Relaxed structures from a DFT study of interstitial Zn at the 90° Shockley partial in Si (Fd-3m)

They can include metastable forms and reference structures, such as a clean host or a free molecule. Learned potentials proposed many of the starting structures, and made any amorphous part.

The defect in the dipole's cell (Si576Zn), relaxed in r2SCAN:
577
Lattice="18.8602 -18.9094 0.0129 21.0645 18.9094 -0.0214 0 0 15.3992" pbc="T T T"
Si 19.652 -16.149 0.024
Si 21.838 -15.347 0.024
Si 15.076 -12.996 0.015
Si 21.743 -12.991 0.016
Si 17.297 -12.202 0.018
Si 23.927 -12.161 0.014
Si 10.548 -9.864 0.016
Si 17.263 -9.837 0.013
Si 23.9 -9.82 0.009
Si 19.488 -9.053 0.012
Si 19.517 -6.692 0.012
Si 26.126 -6.699 0
Si 8.259 -5.884 0.01
Si 15.069 -5.896 0.005
Si 21.744 -5.903 0.008
Si 28.338 -5.931 0.022
Si 28.381 -3.587 0.029
Si 15.166 -3.53 0.004
Si 21.846 -3.544 0.009
Si 3.685 -2.759 0.024
Si 17.438 -2.756 0.004
Si 24.08 -2.755 0.001
Si 17.733 -0.406 0.012
Si 1.104 0.399 0.046
Si 19.97 0.399 -0.006
Si 20.256 2.749 0.005
Si 34.024 2.712 0.012
Si 7.343 2.79 0.003
Si 13.744 2.897 0.016
Si 29.331 3.424 0.036
Si 22.507 3.543 0.003
Si 36.236 3.549 0.006
Si 15.952 3.608 0.006
Si 29.363 5.824 0.017
Si 16.015 5.944 0.009
Si 22.617 5.901 0.003
Si 31.608 6.646 -0.002
Si 18.225 6.713 0.003
Si 24.863 6.674 0.003
Si 24.893 9.042 0.002
Si 11.644 9.065 -0.009
Si 18.248 9.06 0.006
Si 13.848 9.831 0.024
Si 20.458 9.846 0.001
Si 27.129 9.824 0.012
Si 20.426 12.199 0.003
Si 27.104 12.201 0.001
Si 16.021 12.942 -0.008
Si 22.634 12.992 -0.002
Si 22.543 15.351 -0.002
Si 18.108 16.132 -0.007
Si 3.363 -0.399 0.091
Si 7.633 0.428 0.073
Si 13.825 12.164 0.057
Si 30.596 -2.855 0.158
Si 13.347 0.614 0.262
Si 31.138 -0.616 0.674
Si 11.135 0.618 1.255
Si 33.342 -0.604 1.668
Si 11.719 -3.425 1.806
Si 10.58 2.869 1.76
Si 16.33 -16.146 1.945
Si 18.531 -15.345 1.947
Si 18.427 -12.989 1.94
Si 25.028 -12.959 1.924
Si 13.899 -12.256 1.938
Si 20.633 -12.198 1.938
Si 13.893 -9.864 1.93
Si 20.598 -9.842 1.934
Si 27.188 -9.819 1.907
Si 16.133 -9.063 1.939
Si 29.405 -9.094 1.926
Si 9.431 -9.041 1.942
Si 22.806 -9.043 1.935
Si 29.4 -6.775 1.933
Si 16.165 -6.687 1.941
Si 22.832 -6.693 1.932
Si 9.435 -6.637 1.93
Si 18.411 -5.908 1.937
Si 25.048 -5.91 1.925
Si 11.687 -5.824 1.869
Si 25.136 -3.559 1.926
Si 18.513 -3.544 1.94
Si 33.748 -2.894 1.933
Si 20.763 -2.752 1.93
Si 14.055 -2.7 1.908
Si 21.036 -0.4 1.913
Si 27.605 -0.431 1.881
Si 23.306 0.39 1.864
Si 37.713 0.402 1.924
Si 23.616 2.738 1.916
Si 4.083 2.76 1.938
Si 16.964 2.758 1.935
Si 32.733 3.385 1.926
Si 19.189 3.549 1.931
Si 25.91 3.488 1.912
Si 6.233 3.608 1.907
Si 12.713 3.732 1.921
Si 32.722 5.801 1.918
Si 19.296 5.904 1.929
Si 25.988 5.865 1.918
Si 12.736 6.04 1.931
Si 14.95 6.743 1.934
Si 21.521 6.696 1.927
Si 8.345 6.768 1.863
Si 28.267 9.026 1.936
Si 14.953 9.071 1.946
Si 21.556 9.055 1.929
Si 23.781 9.843 1.926
Si 17.153 9.851 1.931
Si 17.117 12.194 1.931
Si 23.757 12.208 1.926
Si 19.31 12.989 1.926
Si 25.981 13.006 1.927
Si 19.213 15.339 1.92
Si 21.399 16.142 1.919
Si 21.087 18.501 1.932
Si 31.593 -6.01 2.023
Si 4.837 -3.537 1.952
Si 27.353 -2.788 1.956
Si 7.06 -2.706 1.958
Si 14.526 -0.372 2.008
Si 4.489 0.414 2.009
Si 16.742 0.404 1.959
Si 30.381 2.645 2.024
Si 28.251 6.625 1.955
Si 31.573 -3.686 2.091
Si 6.8 -0.339 2.111
Si 29.801 0.339 2.32
Si 11.234 -0.341 3.462
Si 34.252 0.338 3.688
Si 9.472 3.685 3.696
Si 26.09 -9.07 3.839
Si 12.776 -9.033 3.846
Si 26.091 -6.742 3.849
Si 12.792 -6.633 3.824
Si 24.07 -2.76 3.846
Si 10.659 -2.648 3.754
Si 24.286 -0.406 3.821
Si 36.567 -0.416 3.795
Si 26.505 0.368 3.772
Si 33.987 2.705 3.825
Si 13.685 2.785 3.827
Si 22.517 3.539 3.841
Si 36.213 3.531 3.838
Si 22.628 5.902 3.846
Si 9.452 6.009 3.765
Si 24.875 6.681 3.841
Si 24.911 9.057 3.844
Si 27.148 12.25 3.846
Si 22.621 12.984 3.848
Si 22.52 15.341 3.845
Si 18.108 16.147 3.844
Si 19.653 -16.147 3.872
Si 21.838 -15.343 3.872
Si 15.066 -13.012 3.859
Si 21.737 -12.993 3.863
Si 17.29 -12.215 3.862
Si 23.929 -12.194 3.858
Si 10.547 -9.871 3.861
Si 23.891 -9.852 3.856
Si 17.263 -9.85 3.859
Si 19.488 -9.061 3.858
Si 19.519 -6.701 3.856
Si 28.306 -6.04 3.853
Si 15.052 -5.87 3.863
Si 21.743 -5.906 3.855
Si 8.323 -5.803 3.863
Si 28.327 -3.733 3.862
Si 21.843 -3.551 3.85
Si 34.815 -3.607 3.886
Si 15.124 -3.493 3.869
Si 8.312 -3.389 3.855
Si 3.657 -2.768 3.867
Si 17.416 -2.742 3.865
Si 3.338 -0.407 3.874
Si 17.715 -0.392 3.92
Si 1.105 0.403 3.853
Si 13.43 0.427 3.9
Si 19.984 0.398 3.869
Si 20.266 2.749 3.852
Si 26.982 2.696 3.872
Si 7.3 2.893 3.858
Si 15.9 3.558 3.856
Si 29.356 5.82 3.911
Si 15.992 5.91 3.859
Si 31.608 6.634 3.851
Si 18.207 6.692 3.853
Si 11.644 6.775 3.852
Si 18.236 9.043 3.853
Si 11.639 9.095 3.859
Si 13.856 9.82 3.879
Si 20.445 9.839 3.853
Si 27.15 9.858 3.852
Si 13.84 12.142 3.912
Si 20.413 12.195 3.852
Si 16.018 12.96 3.866
Si 30.46 -2.868 4.024
Si 29.321 3.421 3.972
Si 7.711 0.603 4.125
Si 29.896 -0.617 4.526
Si 9.912 0.609 5.126
Si 27.682 -0.619 5.519
Si 10.449 2.853 5.629
Si 11.709 -3.435 5.739
Si 33.407 -0.425 5.724
Si 37.693 0.394 5.719
Si 8.359 6.749 5.714
Si 16.305 -16.155 5.788
Si 18.514 -15.358 5.793
Si 18.416 -12.999 5.79
Si 25.026 -12.945 5.797
Si 13.942 -12.207 5.784
Si 20.624 -12.209 5.789
Si 20.588 -9.853 5.786
Si 13.915 -9.831 5.77
Si 27.195 -9.828 5.76
Si 22.795 -9.061 5.78
Si 29.4 -9.065 5.794
Si 9.428 -9.045 5.786
Si 16.151 -9.049 5.781
Si 16.179 -6.681 5.777
Si 22.814 -6.715 5.781
Si 29.396 -6.743 5.801
Si 9.433 -6.645 5.784
Si 31.599 -5.997 5.845
Si 18.422 -5.906 5.78
Si 25.024 -5.946 5.774
Si 11.681 -5.832 5.763
Si 4.822 -3.554 5.781
Si 25.081 -3.611 5.776
Si 18.527 -3.547 5.778
Si 27.291 -2.901 5.765
Si 20.775 -2.752 5.776
Si 33.7 -2.787 5.79
Si 7.03 -2.71 5.771
Si 14.016 -2.694 5.818
Si 21.051 -0.402 5.785
Si 4.326 0.407 5.822
Si 16.584 0.409 5.844
Si 23.286 0.403 5.764
Si 4.085 2.772 5.784
Si 16.952 2.752 5.783
Si 23.592 2.751 5.775
Si 19.186 3.541 5.775
Si 25.865 3.524 5.773
Si 32.856 3.512 5.779
Si 6.24 3.63 5.801
Si 12.66 3.587 5.755
Si 12.704 5.932 5.763
Si 19.294 5.9 5.776
Si 25.971 5.891 5.776
Si 32.784 5.884 5.771
Si 14.916 6.7 5.785
Si 21.523 6.687 5.772
Si 28.228 6.664 5.805
Si 14.937 9.04 5.801
Si 21.556 9.047 5.773
Si 28.258 9.049 5.784
Si 17.143 9.824 5.78
Si 23.782 9.832 5.771
Si 17.117 12.167 5.78
Si 23.753 12.197 5.769
Si 19.305 12.989 5.775
Si 25.974 12.991 5.77
Si 19.214 15.347 5.773
Si 21.404 16.146 5.771
Si 21.103 18.509 5.75
Si 31.574 -3.674 5.898
Si 6.533 -0.375 5.883
Si 14.262 -0.333 5.946
Si 30.631 2.683 5.882
Si 31.217 0.374 6.167
Si 9.817 -0.373 7.31
Si 26.742 0.33 7.52
Si 10.409 -2.682 7.597
Si 24.429 -0.411 7.631
Si 34.505 0.385 7.615
Si 9.467 3.677 7.588
Si 9.443 6 7.642
Si 19.648 -16.15 7.719
Si 21.835 -15.348 7.719
Si 15.077 -12.994 7.715
Si 21.741 -12.992 7.714
Si 17.297 -12.201 7.717
Si 23.925 -12.162 7.712
Si 10.547 -9.859 7.712
Si 17.263 -9.836 7.712
Si 23.898 -9.822 7.708
Si 12.786 -9.052 7.697
Si 19.488 -9.053 7.711
Si 26.105 -9.041 7.685
Si 12.814 -6.667 7.674
Si 19.516 -6.692 7.71
Si 26.123 -6.702 7.699
Si 8.26 -5.884 7.709
Si 15.07 -5.896 7.705
Si 21.743 -5.904 7.707
Si 28.336 -5.937 7.721
Si 28.374 -3.594 7.726
Si 34.799 -3.615 7.698
Si 8.186 -3.511 7.699
Si 15.166 -3.529 7.703
Si 21.844 -3.544 7.706
Si 3.684 -2.759 7.72
Si 17.439 -2.755 7.703
Si 24.077 -2.756 7.697
Si 17.733 -0.405 7.711
Si 36.716 -0.408 7.68
Si 1.097 0.398 7.728
Si 19.971 0.399 7.692
Si 20.256 2.749 7.704
Si 27.011 2.688 7.657
Si 34.024 2.721 7.703
Si 7.343 2.791 7.702
Si 13.744 2.897 7.716
Si 29.316 3.435 7.729
Si 22.506 3.543 7.702
Si 15.953 3.608 7.707
Si 36.237 3.551 7.706
Si 29.362 5.831 7.715
Si 16.015 5.944 7.709
Si 22.617 5.901 7.702
Si 11.647 6.743 7.683
Si 18.226 6.713 7.702
Si 24.862 6.675 7.704
Si 31.607 6.653 7.69
Si 24.893 9.043 7.702
Si 11.644 9.066 7.691
Si 18.248 9.059 7.705
Si 13.848 9.831 7.726
Si 20.458 9.847 7.698
Si 27.129 9.826 7.713
Si 20.425 12.201 7.695
Si 27.104 12.202 7.701
Si 16.016 12.955 7.696
Si 22.634 12.993 7.695
Si 22.542 15.352 7.694
Si 18.102 16.137 7.697
Si 3.359 -0.399 7.78
Si 7.633 0.428 7.772
Si 13.824 12.165 7.76
Si 30.586 -2.855 7.857
Si 13.348 0.615 7.962
Si 31.1 -0.605 8.35
Si 11.135 0.618 8.956
Si 33.323 -0.566 9.394
Si 11.719 -3.425 9.505
Si 10.58 2.869 9.46
Si 16.335 -16.149 9.644
Si 18.533 -15.346 9.645
Si 18.426 -12.99 9.639
Si 25.027 -12.959 9.623
Si 13.911 -12.244 9.64
Si 20.632 -12.2 9.637
Si 13.9 -9.855 9.63
Si 20.596 -9.845 9.633
Si 27.188 -9.818 9.607
Si 16.138 -9.057 9.639
Si 29.405 -9.092 9.627
Si 9.431 -9.041 9.641
Si 22.803 -9.048 9.634
Si 29.399 -6.772 9.634
Si 16.168 -6.683 9.641
Si 22.825 -6.7 9.631
Si 9.435 -6.637 9.63
Si 18.413 -5.906 9.637
Si 25.038 -5.922 9.624
Si 11.687 -5.824 9.569
Si 25.117 -3.575 9.624
Si 4.837 -3.537 9.65
Si 18.514 -3.542 9.639
Si 33.737 -2.869 9.645
Si 20.764 -2.752 9.629
Si 14.056 -2.7 9.607
Si 27.536 -0.47 9.56
Si 21.037 -0.4 9.611
Si 23.306 0.389 9.561
Si 37.734 0.402 9.616
Si 23.615 2.737 9.614
Si 4.08 2.76 9.635
Si 16.965 2.758 9.636
Si 32.739 3.425 9.604
Si 19.191 3.548 9.632
Si 25.909 3.486 9.608
Si 6.231 3.608 9.606
Si 12.713 3.733 9.621
Si 32.734 5.834 9.609
Si 19.297 5.903 9.628
Si 25.989 5.863 9.618
Si 12.736 6.04 9.631
Si 14.95 6.743 9.635
Si 21.522 6.696 9.626
Si 8.344 6.769 9.562
Si 28.268 9.026 9.636
Si 14.954 9.071 9.646
Si 21.556 9.056 9.626
Si 23.782 9.844 9.625
Si 17.153 9.851 9.629
Si 17.118 12.194 9.628
Si 23.757 12.209 9.624
Si 19.314 12.983 9.621
Si 25.981 13.006 9.626
Si 19.222 15.33 9.612
Si 21.404 16.142 9.616
Si 21.099 18.502 9.622
Si 31.591 -6.003 9.723
Si 27.329 -2.816 9.65
Si 7.059 -2.707 9.657
Si 14.528 -0.372 9.708
Si 4.485 0.413 9.702
Si 16.744 0.403 9.66
Si 30.381 2.647 9.72
Si 28.251 6.625 9.656
Si 31.568 -3.677 9.791
Si 6.797 -0.34 9.807
Si 29.714 0.329 9.982
Si 11.234 -0.341 11.162
Zn 31.87 1.061 11.296
Si 34.369 0.336 11.391
Si 9.471 3.685 11.396
Si 26.089 -9.071 11.539
Si 12.777 -9.031 11.546
Si 26.088 -6.744 11.55
Si 12.792 -6.632 11.524
Si 24.066 -2.763 11.547
Si 10.659 -2.649 11.454
Si 24.277 -0.407 11.523
Si 36.667 -0.445 11.513
Si 26.492 0.362 11.471
Si 33.98 2.711 11.518
Si 13.685 2.784 11.527
Si 22.521 3.539 11.542
Si 36.231 3.532 11.539
Si 22.628 5.902 11.545
Si 9.452 6.01 11.464
Si 24.876 6.68 11.54
Si 24.911 9.056 11.544
Si 20.416 12.192 11.55
Si 27.147 12.249 11.546
Si 22.623 12.983 11.547
Si 22.523 15.34 11.543
Si 18.137 16.12 11.546
Si 19.654 -16.147 11.571
Si 21.838 -15.343 11.572
Si 15.072 -13.01 11.56
Si 21.737 -12.993 11.563
Si 17.294 -12.213 11.562
Si 23.929 -12.195 11.558
Si 10.548 -9.87 11.562
Si 23.89 -9.853 11.555
Si 17.265 -9.848 11.559
Si 19.489 -9.061 11.558
Si 19.518 -6.701 11.556
Si 28.303 -6.041 11.554
Si 15.054 -5.869 11.563
Si 21.741 -5.907 11.555
Si 8.323 -5.805 11.563
Si 28.317 -3.734 11.563
Si 21.841 -3.552 11.551
Si 34.829 -3.603 11.579
Si 15.125 -3.492 11.569
Si 8.311 -3.39 11.554
Si 3.659 -2.768 11.566
Si 17.418 -2.742 11.566
Si 3.342 -0.407 11.572
Si 17.718 -0.392 11.62
Si 1.112 0.403 11.55
Si 13.43 0.427 11.6
Si 19.989 0.397 11.57
Si 20.269 2.749 11.553
Si 26.98 2.692 11.567
Si 7.298 2.893 11.557
Si 15.901 3.557 11.556
Si 29.361 5.815 11.609
Si 15.993 5.909 11.558
Si 31.614 6.636 11.551
Si 18.208 6.691 11.552
Si 11.644 6.776 11.552
Si 18.237 9.041 11.55
Si 11.64 9.096 11.559
Si 13.857 9.823 11.578
Si 20.447 9.837 11.552
Si 27.151 9.856 11.553
Si 13.843 12.147 11.61
Si 16.023 12.962 11.562
Si 30.449 -2.863 11.722
Si 29.314 3.415 11.669
Si 7.707 0.603 11.824
Si 29.849 -0.621 12.234
Si 9.91 0.608 12.825
Si 27.646 -0.626 13.234
Si 10.447 2.853 13.328
Si 11.709 -3.435 13.439
Si 33.447 -0.433 13.412
Si 37.742 0.398 13.434
Si 8.359 6.749 13.414
Si 16.315 -16.156 13.491
Si 18.52 -15.357 13.497
Si 18.418 -12.999 13.491
Si 25.026 -12.944 13.497
Si 13.947 -12.204 13.483
Si 20.626 -12.209 13.49
Si 20.587 -9.854 13.486
Si 13.918 -9.83 13.469
Si 27.195 -9.827 13.46
Si 22.794 -9.063 13.48
Si 29.401 -9.062 13.494
Si 9.429 -9.048 13.488
Si 16.152 -9.047 13.481
Si 16.18 -6.681 13.478
Si 22.811 -6.718 13.481
Si 29.397 -6.74 13.501
Si 9.434 -6.647 13.485
Si 25.02 -5.95 13.475
Si 31.6 -5.992 13.541
Si 18.423 -5.906 13.48
Si 11.681 -5.832 13.463
Si 4.821 -3.554 13.482
Si 25.074 -3.617 13.478
Si 18.527 -3.547 13.478
Si 27.281 -2.908 13.47
Si 20.776 -2.752 13.478
Si 33.713 -2.798 13.483
Si 7.029 -2.71 13.471
Si 14.016 -2.694 13.517
Si 21.054 -0.403 13.489
Si 4.323 0.407 13.525
Si 16.585 0.409 13.544
Si 23.291 0.401 13.471
Si 4.084 2.772 13.485
Si 16.953 2.752 13.483
Si 23.595 2.75 13.477
Si 19.187 3.541 13.475
Si 25.87 3.521 13.474
Si 32.869 3.522 13.484
Si 6.24 3.63 13.502
Si 12.659 3.586 13.453
Si 12.704 5.932 13.462
Si 19.294 5.9 13.476
Si 25.973 5.888 13.475
Si 32.79 5.891 13.476
Si 14.916 6.7 13.484
Si 21.523 6.687 13.472
Si 28.231 6.658 13.504
Si 14.937 9.04 13.499
Si 21.556 9.047 13.473
Si 28.259 9.045 13.484
Si 17.145 9.82 13.477
Si 23.782 9.831 13.471
Si 17.122 12.162 13.474
Si 23.752 12.196 13.469
Si 19.312 12.979 13.478
Si 25.973 12.991 13.47
Si 19.229 15.332 13.478
Si 21.413 16.145 13.473
Si 21.134 18.511 13.462
Si 31.578 -3.666 13.592
Si 6.531 -0.375 13.584
Si 14.263 -0.333 13.646
Si 30.649 2.67 13.568
Si 31.23 0.359 13.863
Si 9.816 -0.373 15.009
Si 26.754 0.333 15.244
Si 10.408 -2.682 15.296
Si 24.436 -0.411 15.341
Si 34.525 0.378 15.312
Si 9.467 3.677 15.287
Si 9.444 6 15.341
Si 12.785 -9.054 15.396
Si 26.107 -9.038 15.385
Si 12.814 -6.668 15.374
Si 34.81 -3.633 15.39
Si 8.186 -3.511 15.399
Si 36.734 -0.412 15.37
Si 27.02 2.691 15.362
Si 11.647 6.742 15.382
